Relaxed surfaces of LaPbO (P4/nmm)

Miller indices refer to the conventional cell with roughly a = 4.2 Å, c = 8.6 Å. A slab's termination, or an adsorbate's site, needn't be the most stable one. Unless it was free, the lattice is the bulk crystal's, which may come from another functional.

A (102) slab with H added as an adsorbate (HLa12O12Pb12), relaxed in r2SCAN with the first 22 atoms held:
37
Lattice="8.3162 0 0 0 11.8335 0 0 0 23.0354" pbc="T T F"
O 3.119 10.993 6.714
O 7.277 10.993 6.714
Pb 3.119 3.129 7.32
Pb 7.277 3.129 7.32
Pb 1.04 5.382 7.289
Pb 5.198 5.382 7.289
La 3.119 8.737 7.279
La 7.277 8.737 7.279
La 1.04 -0.001 7.429
La 5.198 -0.001 7.429
O 1.04 9.531 7.982
O 5.198 9.531 7.982
O 3.119 8.181 9.528
O 7.277 8.181 9.528
Pb 1.04 2.737 9.996
Pb 5.198 2.737 9.996
La 3.119 5.886 10.184
La 7.277 5.886 10.184
La 1.04 9.014 10.352
La 5.198 9.014 10.352
Pb 3.119 0.33 10.54
Pb 7.277 0.33 10.54
O 1.028 6.782 11.079
O 5.21 6.782 11.079
O 7.277 5.249 12.418
O 3.119 5.396 12.586
La 3.119 3.156 13.138
Pb 7.276 9.85 13.087
Pb 1.142 0.109 13.236
Pb 5.095 0.109 13.237
La 7.277 3.057 13.192
Pb 3.119 9.654 13.157
La 0.932 6.155 13.346
La 5.306 6.155 13.346
O 1.02 3.91 13.857
O 5.218 3.91 13.857
H 7.277 6.622 14.701

A (102) slab with H added as an adsorbate (HLa12O12Pb12), relaxed in r2SCAN with the first 22 atoms held:
37
Lattice="8.3162 0 0 0 11.8335 0 0 0 23.0354" pbc="T T F"
O 3.119 10.993 6.714
O 7.277 10.993 6.714
Pb 3.119 3.129 7.32
Pb 7.277 3.129 7.32
Pb 1.04 5.382 7.289
Pb 5.198 5.382 7.289
La 3.119 8.737 7.279
La 7.277 8.737 7.279
La 1.04 -0.001 7.429
La 5.198 -0.001 7.429
O 1.04 9.531 7.982
O 5.198 9.531 7.982
O 3.119 8.181 9.528
O 7.277 8.181 9.528
Pb 1.04 2.737 9.996
Pb 5.198 2.737 9.996
La 3.119 5.886 10.184
La 7.277 5.886 10.184
La 1.04 9.014 10.352
La 5.198 9.014 10.352
Pb 3.119 0.33 10.54
Pb 7.277 0.33 10.54
O 1.032 6.731 11.063
O 5.205 6.73 11.063
H 3.119 8.575 12.062
O 3.119 5.316 12.544
O 7.277 5.303 12.548
La 3.119 3.006 13.115
La 7.277 3.011 13.111
Pb 1.15 11.679 13.146
Pb 5.092 11.681 13.143
La 1.041 6.096 13.275
La 5.197 6.097 13.275
Pb 7.275 9.49 13.269
O 1.037 3.834 13.821
O 5.201 3.835 13.821
Pb 3.124 9.289 13.887
